Relaxed structures from a DFT study of EtOH adsorbed on bare rutile SnO2(110)

They can include metastable forms and reference structures, such as a clean host or a free molecule. Learned potentials proposed many of the starting structures, and made any amorphous part.

A slab (C2H6O97Sn48), relaxed in r2SCAN+rVV10 with the first 72 atoms held:
153
Lattice="11.7086 0 0 4.0184 10.9974 0 0 0 34" pbc="T T F"
O 7.163 0.916 5
O 9.784 2.749 5
O 12.405 4.582 5
O 3.318 6.415 5
O 5.939 8.248 5
O 8.56 10.081 5
Sn 5.852 0 6.164
Sn 8.473 1.833 6.164
Sn 11.095 3.666 6.164
Sn 13.716 5.498 6.164
Sn 4.628 7.331 6.164
Sn 7.25 9.164 6.164
O 9.682 0.104 6.285
O 4.644 1.728 6.286
O 12.303 1.937 6.285
O 7.265 3.561 6.286
O 3.216 3.77 6.285
O 9.886 5.394 6.286
O 5.837 5.603 6.285
O 12.507 7.226 6.286
O 8.458 7.436 6.285
O 3.42 9.059 6.286
O 11.079 9.269 6.285
O 6.041 10.892 6.286
Sn 11.706 0 6.57
Sn 2.619 1.833 6.57
Sn 5.24 3.666 6.57
Sn 7.861 5.498 6.57
Sn 10.482 7.331 6.57
Sn 13.104 9.164 6.57
O 7.163 0.916 7.616
O 9.784 2.749 7.616
O 12.405 4.582 7.616
O 3.318 6.415 7.616
O 5.939 8.248 7.616
O 8.56 10.08 7.616
O 11.706 0 8.556
O 2.619 1.833 8.556
O 5.24 3.666 8.556
O 7.861 5.499 8.556
O 10.482 7.332 8.556
O 13.103 9.165 8.556
Sn 7.163 0.916 9.634
Sn 9.784 2.749 9.634
Sn 12.405 4.582 9.634
Sn 3.317 6.415 9.634
Sn 5.939 8.248 9.634
Sn 8.56 10.081 9.634
O 9.226 0.756 9.745
O 5.099 1.077 9.744
O 11.848 2.589 9.745
O 7.72 2.91 9.744
O 2.76 4.421 9.745
O 10.341 4.743 9.744
O 5.381 6.254 9.745
O 12.962 6.576 9.744
O 8.002 8.087 9.745
O 3.875 8.409 9.744
O 10.623 9.92 9.745
O 6.496 10.242 9.744
Sn 1.308 0.916 9.898
Sn 3.929 2.749 9.898
Sn 6.551 4.582 9.898
Sn 9.172 6.415 9.898
Sn 11.793 8.248 9.898
Sn 14.414 10.081 9.898
O 11.706 0 11.166
O 2.619 1.833 11.166
O 5.24 3.666 11.166
O 7.861 5.498 11.166
O 10.482 7.331 11.166
O 13.104 9.164 11.166
O 7.187 0.911 11.72
O 9.792 2.735 11.733
O 12.401 4.558 11.72
O 3.325 6.408 11.716
O 5.944 8.24 11.72
O 8.564 10.071 11.716
Sn 8.487 1.834 13.026
Sn 11.088 3.654 13.022
Sn 2.007 5.493 12.97
Sn 4.633 7.324 12.986
Sn 7.254 9.158 12.986
Sn 9.875 10.995 12.97
O 4.685 1.669 13.109
O 7.305 3.505 13.137
O 9.925 5.337 13.134
O 12.548 7.166 13.108
O 3.464 8.997 13.125
O 6.085 10.829 13.123
O 9.653 0.149 13.176
Sn 2.629 1.825 13.241
O 12.271 1.98 13.174
Sn 5.246 3.656 13.249
O 3.18 3.823 13.153
O 5.8 5.655 13.154
O 8.422 7.489 13.153
Sn 13.107 9.151 13.239
O 11.041 9.32 13.155
Sn 4.026 10.985 13.245
Sn 7.867 5.491 13.252
Sn 10.488 7.322 13.25
O 7.12 0.928 14.311
O 12.408 4.621 14.313
O 3.313 6.427 14.329
O 5.935 8.252 14.332
O 8.549 10.088 14.329
O 9.773 2.772 14.376
O 2.689 1.774 15.256
O 5.254 3.64 15.27
O 7.865 5.497 15.273
O 10.503 7.302 15.271
O 13.136 9.067 15.253
O 4.087 10.903 15.273
O 9.17 0.735 16.348
Sn 7.159 0.899 16.291
Sn 12.42 4.581 16.291
Sn 3.324 6.418 16.312
Sn 5.951 8.228 16.312
Sn 8.553 10.073 16.312
O 11.882 2.634 16.379
Sn 9.81 2.713 16.421
O 5.137 1 16.641
O 7.76 2.822 16.604
O 2.741 4.472 16.57
O 10.418 4.679 16.624
O 5.348 6.296 16.594
O 13.019 6.514 16.648
O 7.972 8.13 16.591
O 10.581 9.953 16.563
Sn 14.395 10.07 16.645
Sn 1.324 0.93 16.665
Sn 3.941 2.741 16.721
Sn 6.569 4.554 16.707
Sn 9.193 6.387 16.719
Sn 11.793 8.236 16.719
O 3.932 8.361 16.667
O 6.518 10.169 16.672
O 11.557 0.197 17.861
O 2.596 1.844 17.877
O 5.251 3.657 17.891
O 7.881 5.464 17.888
O 10.475 7.342 17.894
O 13.096 9.205 17.871
H 10.747 1.343 18.381
O 10.183 2.234 18.468
H 7.354 1.515 18.784
H 8.532 0.207 19.196
C 8.147 1.192 19.473
C 9.238 2.24 19.569
H 8.826 3.249 19.6
H 7.656 1.099 20.443
H 9.838 2.077 20.467

A slab (C2H6O97Sn48), relaxed in r2SCAN+rVV10 with the first 72 atoms held:
153
Lattice="11.7086 0 0 4.0184 10.9974 0 0 0 34" pbc="T T F"
O 7.163 0.916 5
O 9.784 2.749 5
O 12.405 4.582 5
O 3.318 6.415 5
O 5.939 8.248 5
O 8.56 10.081 5
Sn 5.852 0 6.164
Sn 8.473 1.833 6.164
Sn 11.095 3.666 6.164
Sn 13.716 5.498 6.164
Sn 4.628 7.331 6.164
Sn 7.25 9.164 6.164
O 9.682 0.104 6.285
O 4.644 1.728 6.286
O 12.303 1.937 6.285
O 7.265 3.561 6.286
O 3.216 3.77 6.285
O 9.886 5.394 6.286
O 5.837 5.603 6.285
O 12.507 7.226 6.286
O 8.458 7.436 6.285
O 3.42 9.059 6.286
O 11.079 9.269 6.285
O 6.041 10.892 6.286
Sn 11.706 0 6.57
Sn 2.619 1.833 6.57
Sn 5.24 3.666 6.57
Sn 7.861 5.498 6.57
Sn 10.482 7.331 6.57
Sn 13.104 9.164 6.57
O 7.163 0.916 7.616
O 9.784 2.749 7.616
O 12.405 4.582 7.616
O 3.318 6.415 7.616
O 5.939 8.248 7.616
O 8.56 10.08 7.616
O 11.706 0 8.556
O 2.619 1.833 8.556
O 5.24 3.666 8.556
O 7.861 5.499 8.556
O 10.482 7.332 8.556
O 13.103 9.165 8.556
Sn 7.163 0.916 9.634
Sn 9.784 2.749 9.634
Sn 12.405 4.582 9.634
Sn 3.317 6.415 9.634
Sn 5.939 8.248 9.634
Sn 8.56 10.081 9.634
O 9.226 0.756 9.745
O 5.099 1.077 9.744
O 11.848 2.589 9.745
O 7.72 2.91 9.744
O 2.76 4.421 9.745
O 10.341 4.743 9.744
O 5.381 6.254 9.745
O 12.962 6.576 9.744
O 8.002 8.087 9.745
O 3.875 8.409 9.744
O 10.623 9.92 9.745
O 6.496 10.242 9.744
Sn 1.308 0.916 9.898
Sn 3.929 2.749 9.898
Sn 6.551 4.582 9.898
Sn 9.172 6.415 9.898
Sn 11.793 8.248 9.898
Sn 14.414 10.081 9.898
O 11.706 0 11.166
O 2.619 1.833 11.166
O 5.24 3.666 11.166
O 7.861 5.498 11.166
O 10.482 7.331 11.166
O 13.104 9.164 11.166
O 7.167 0.945 11.722
O 9.771 2.764 11.738
O 12.376 4.588 11.72
O 3.312 6.428 11.714
O 5.931 8.259 11.719
O 8.551 10.091 11.715
Sn 5.852 0.008 12.969
Sn 8.48 1.847 13.032
Sn 11.076 3.664 13.028
Sn 13.709 5.501 12.966
Sn 4.622 7.34 12.985
Sn 7.244 9.174 12.985
O 9.642 0.163 13.132
O 12.261 1.995 13.131
O 3.173 3.831 13.102
O 5.792 5.668 13.121
O 8.412 7.5 13.121
O 11.038 9.331 13.103
O 4.677 1.676 13.157
Sn 2.611 1.844 13.248
O 7.296 3.52 13.179
Sn 5.228 3.674 13.238
O 9.914 5.351 13.179
Sn 7.851 5.513 13.243
O 12.543 7.176 13.157
Sn 10.477 7.347 13.238
O 3.454 9.009 13.156
Sn 13.096 9.175 13.25
O 6.077 10.843 13.157
Sn 11.699 0.01 13.251
O 7.161 0.874 14.316
O 12.448 4.564 14.308
O 3.327 6.404 14.325
O 5.943 8.243 14.33
O 8.568 10.067 14.327
O 9.799 2.728 14.393
O 11.694 0.018 15.272
O 2.591 1.873 15.269
O 5.16 3.729 15.251
O 7.792 5.595 15.271
O 10.446 7.433 15.252
O 13.076 9.199 15.27
Sn 7.148 0.919 16.296
Sn 12.411 4.596 16.284
Sn 3.322 6.422 16.308
Sn 5.923 8.271 16.309
Sn 8.555 10.077 16.31
O 7.679 2.867 16.374
O 10.401 4.769 16.358
Sn 9.752 2.792 16.451
O 9.15 0.823 16.64
O 5.117 1.028 16.558
O 2.72 4.498 16.647
Sn 6.523 4.571 16.649
Sn 9.19 6.431 16.646
O 13.001 6.541 16.554
O 3.901 8.365 16.574
O 6.531 10.202 16.574
Sn 1.292 0.944 16.708
O 11.807 2.686 16.66
Sn 3.916 2.755 16.723
O 5.355 6.329 16.665
O 7.942 8.136 16.668
Sn 11.79 8.259 16.723
O 10.567 9.983 16.654
Sn 14.39 10.107 16.712
O 2.62 1.821 17.892
O 5.261 3.657 17.871
O 7.987 5.315 17.854
O 10.488 7.291 17.872
O 13.116 9.149 17.892
O 4.019 10.994 17.879
H 8.722 4.2 18.313
O 9.321 3.312 18.473
H 11.191 4.072 19.016
H 11.127 1.572 19.441
C 10.331 3.577 19.484
C 10.73 2.294 20.158
H 9.88 4.291 20.177
H 9.873 1.847 20.663
H 11.505 2.496 20.9

A slab (C2H6O97Sn48), relaxed in r2SCAN+rVV10 with the first 72 atoms held:
153
Lattice="11.7086 0 0 4.0184 10.9974 0 0 0 34" pbc="T T F"
O 7.163 0.916 5
O 9.784 2.749 5
O 12.405 4.582 5
O 3.318 6.415 5
O 5.939 8.248 5
O 8.56 10.081 5
Sn 5.852 0 6.164
Sn 8.473 1.833 6.164
Sn 11.095 3.666 6.164
Sn 13.716 5.498 6.164
Sn 4.628 7.331 6.164
Sn 7.25 9.164 6.164
O 9.682 0.104 6.285
O 4.644 1.728 6.286
O 12.303 1.937 6.285
O 7.265 3.561 6.286
O 3.216 3.77 6.285
O 9.886 5.394 6.286
O 5.837 5.603 6.285
O 12.507 7.226 6.286
O 8.458 7.436 6.285
O 3.42 9.059 6.286
O 11.079 9.269 6.285
O 6.041 10.892 6.286
Sn 11.706 0 6.57
Sn 2.619 1.833 6.57
Sn 5.24 3.666 6.57
Sn 7.861 5.498 6.57
Sn 10.482 7.331 6.57
Sn 13.104 9.164 6.57
O 7.163 0.916 7.616
O 9.784 2.749 7.616
O 12.405 4.582 7.616
O 3.318 6.415 7.616
O 5.939 8.248 7.616
O 8.56 10.08 7.616
O 11.706 0 8.556
O 2.619 1.833 8.556
O 5.24 3.666 8.556
O 7.861 5.499 8.556
O 10.482 7.332 8.556
O 13.103 9.165 8.556
Sn 7.163 0.916 9.634
Sn 9.784 2.749 9.634
Sn 12.405 4.582 9.634
Sn 3.317 6.415 9.634
Sn 5.939 8.248 9.634
Sn 8.56 10.081 9.634
O 9.226 0.756 9.745
O 5.099 1.077 9.744
O 11.848 2.589 9.745
O 7.72 2.91 9.744
O 2.76 4.421 9.745
O 10.341 4.743 9.744
O 5.381 6.254 9.745
O 12.962 6.576 9.744
O 8.002 8.087 9.745
O 3.875 8.409 9.744
O 10.623 9.92 9.745
O 6.496 10.242 9.744
Sn 1.308 0.916 9.898
Sn 3.929 2.749 9.898
Sn 6.551 4.582 9.898
Sn 9.172 6.415 9.898
Sn 11.793 8.248 9.898
Sn 14.414 10.081 9.898
O 11.706 0 11.166
O 2.619 1.833 11.166
O 5.24 3.666 11.166
O 7.861 5.498 11.166
O 10.482 7.331 11.166
O 13.104 9.164 11.166
O 7.166 0.943 11.719
O 9.775 2.765 11.734
O 12.379 4.588 11.721
O 3.312 6.426 11.716
O 5.932 8.257 11.72
O 8.549 10.089 11.715
Sn 5.851 0.005 12.966
Sn 8.48 1.847 13.022
Sn 11.081 3.665 13.026
Sn 13.71 5.501 12.97
Sn 4.622 7.339 12.986
Sn 7.244 9.172 12.986
O 9.643 0.163 13.132
O 12.262 1.994 13.133
O 3.173 3.83 13.106
O 5.793 5.667 13.123
O 8.413 7.499 13.123
O 11.037 9.329 13.105
O 4.679 1.676 13.155
O 7.296 3.518 13.176
Sn 5.228 3.674 13.239
O 9.915 5.349 13.176
Sn 7.852 5.512 13.244
O 12.545 7.177 13.155
Sn 10.479 7.344 13.24
O 3.454 9.008 13.155
Sn 13.096 9.175 13.249
O 6.077 10.841 13.155
Sn 11.7 0.009 13.253
Sn 2.612 1.842 13.251
O 7.163 0.871 14.305
O 12.444 4.571 14.313
O 3.328 6.405 14.328
O 5.942 8.242 14.332
O 8.565 10.068 14.327
O 9.798 2.728 14.383
O 11.698 0.011 15.274
O 2.599 1.864 15.271
O 5.162 3.731 15.254
O 7.796 5.594 15.272
O 10.451 7.423 15.253
O 13.079 9.199 15.27
Sn 7.147 0.913 16.28
Sn 12.411 4.596 16.293
Sn 3.324 6.42 16.311
Sn 5.924 8.267 16.311
Sn 8.55 10.078 16.31
Sn 9.759 2.789 16.43
O 7.678 2.86 16.362
O 10.398 4.763 16.377
O 9.148 0.824 16.642
O 5.119 1.026 16.558
O 11.814 2.682 16.623
O 13.004 6.541 16.561
O 3.903 8.363 16.585
O 10.565 9.981 16.643
O 6.526 10.199 16.585
Sn 1.29 0.947 16.719
Sn 3.921 2.754 16.722
O 2.723 4.496 16.651
Sn 6.534 4.568 16.652
O 5.357 6.325 16.669
Sn 9.191 6.43 16.657
O 7.942 8.135 16.666
Sn 11.792 8.261 16.722
Sn 14.393 10.107 16.713
O 11.687 0.024 17.888
O 2.629 1.819 17.893
O 5.28 3.64 17.874
O 7.998 5.304 17.858
O 10.485 7.307 17.874
O 13.11 9.161 17.893
H 8.829 4.184 18.353
O 9.448 3.329 18.471
H 7.839 2.166 19.104
H 9.471 1.511 19.413
C 8.857 2.412 19.433
C 8.834 3.066 20.79
H 8.236 3.978 20.768
H 9.844 3.311 21.115
H 8.389 2.384 21.516

A slab (C2H6O97Sn48), relaxed in r2SCAN+rVV10 with the first 72 atoms held:
153
Lattice="11.7086 0 0 4.0184 10.9974 0 0 0 34" pbc="T T F"
O 7.163 0.916 5
O 9.784 2.749 5
O 12.405 4.582 5
O 3.318 6.415 5
O 5.939 8.248 5
O 8.56 10.081 5
Sn 5.852 0 6.164
Sn 8.473 1.833 6.164
Sn 11.095 3.666 6.164
Sn 13.716 5.498 6.164
Sn 4.628 7.331 6.164
Sn 7.25 9.164 6.164
O 9.682 0.104 6.285
O 4.644 1.728 6.286
O 12.303 1.937 6.285
O 7.265 3.561 6.286
O 3.216 3.77 6.285
O 9.886 5.394 6.286
O 5.837 5.603 6.285
O 12.507 7.226 6.286
O 8.458 7.436 6.285
O 3.42 9.059 6.286
O 11.079 9.269 6.285
O 6.041 10.892 6.286
Sn 11.706 0 6.57
Sn 2.619 1.833 6.57
Sn 5.24 3.666 6.57
Sn 7.861 5.498 6.57
Sn 10.482 7.331 6.57
Sn 13.104 9.164 6.57
O 7.163 0.916 7.616
O 9.784 2.749 7.616
O 12.405 4.582 7.616
O 3.318 6.415 7.616
O 5.939 8.248 7.616
O 8.56 10.08 7.616
O 11.706 0 8.556
O 2.619 1.833 8.556
O 5.24 3.666 8.556
O 7.861 5.499 8.556
O 10.482 7.332 8.556
O 13.103 9.165 8.556
Sn 7.163 0.916 9.634
Sn 9.784 2.749 9.634
Sn 12.405 4.582 9.634
Sn 3.317 6.415 9.634
Sn 5.939 8.248 9.634
Sn 8.56 10.081 9.634
O 9.226 0.756 9.745
O 5.099 1.077 9.744
O 11.848 2.589 9.745
O 7.72 2.91 9.744
O 2.76 4.421 9.745
O 10.341 4.743 9.744
O 5.381 6.254 9.745
O 12.962 6.576 9.744
O 8.002 8.087 9.745
O 3.875 8.409 9.744
O 10.623 9.92 9.745
O 6.496 10.242 9.744
Sn 1.308 0.916 9.898
Sn 3.929 2.749 9.898
Sn 6.551 4.582 9.898
Sn 9.172 6.415 9.898
Sn 11.793 8.248 9.898
Sn 14.414 10.081 9.898
O 11.706 0 11.166
O 2.619 1.833 11.166
O 5.24 3.666 11.166
O 7.861 5.498 11.166
O 10.482 7.331 11.166
O 13.104 9.164 11.166
O 7.152 0.925 11.714
O 9.788 2.778 11.72
O 12.395 4.599 11.738
O 3.289 6.421 11.722
O 5.932 8.26 11.715
O 8.552 10.091 11.719
Sn 5.846 0.008 12.985
Sn 8.473 1.84 12.966
Sn 11.102 3.682 13.028
Sn 13.7 5.497 13.033
Sn 4.62 7.334 12.969
Sn 7.242 9.172 12.985
O 9.64 0.166 13.102
O 12.264 1.997 13.131
O 3.174 3.828 13.133
O 5.793 5.663 13.104
O 8.413 7.501 13.121
O 11.034 9.333 13.121
Sn 11.698 0.011 13.248
O 4.679 1.678 13.156
O 7.3 3.509 13.157
Sn 5.233 3.676 13.249
O 9.916 5.353 13.178
Sn 7.849 5.508 13.238
O 12.535 7.183 13.178
Sn 10.472 7.346 13.243
O 3.457 9.011 13.157
Sn 13.1 9.178 13.239
O 6.075 10.842 13.157
Sn 2.612 1.843 13.251
O 7.17 0.904 14.325
O 9.786 2.703 14.309
O 3.357 6.402 14.316
O 5.948 8.236 14.327
O 8.563 10.075 14.33
O 12.419 4.56 14.394
O 11.678 0.04 15.269
O 2.606 1.85 15.272
O 5.217 3.703 15.27
O 7.779 5.567 15.252
O 10.416 7.429 15.271
O 13.072 9.261 15.251
Sn 7.155 0.915 16.308
Sn 9.769 2.748 16.284
Sn 3.321 6.429 16.296
Sn 5.944 8.251 16.31
Sn 8.544 10.103 16.31
O 10.296 4.696 16.36
O 13.017 6.599 16.376
Sn 12.376 4.626 16.451
O 9.169 0.82 16.647
O 5.131 1.037 16.574
O 7.74 2.861 16.555
O 2.723 4.516 16.64
Sn 9.151 6.404 16.647
Sn 11.813 8.27 16.65
O 3.914 8.375 16.558
O 6.521 10.195 16.575
Sn 1.288 0.941 16.707
O 11.77 2.66 16.661
Sn 3.914 2.78 16.712
Sn 6.541 4.589 16.723
O 5.342 6.329 16.653
O 7.977 8.16 16.668
O 10.563 9.971 16.664
Sn 14.414 10.095 16.724
O 2.621 1.828 17.879
O 5.251 3.649 17.892
O 7.898 5.479 17.872
O 10.611 7.152 17.854
O 13.104 9.142 17.872
O 4.027 10.992 17.892
H 11.41 6.074 18.316
O 12.035 5.209 18.475
H 10.666 3.725 19.016
H 1.324 2.903 19.431
C 11.434 4.353 19.485
C 12.497 3.524 20.152
H 10.928 5.023 20.182
H 13.217 4.166 20.66
H 12.037 2.865 20.89
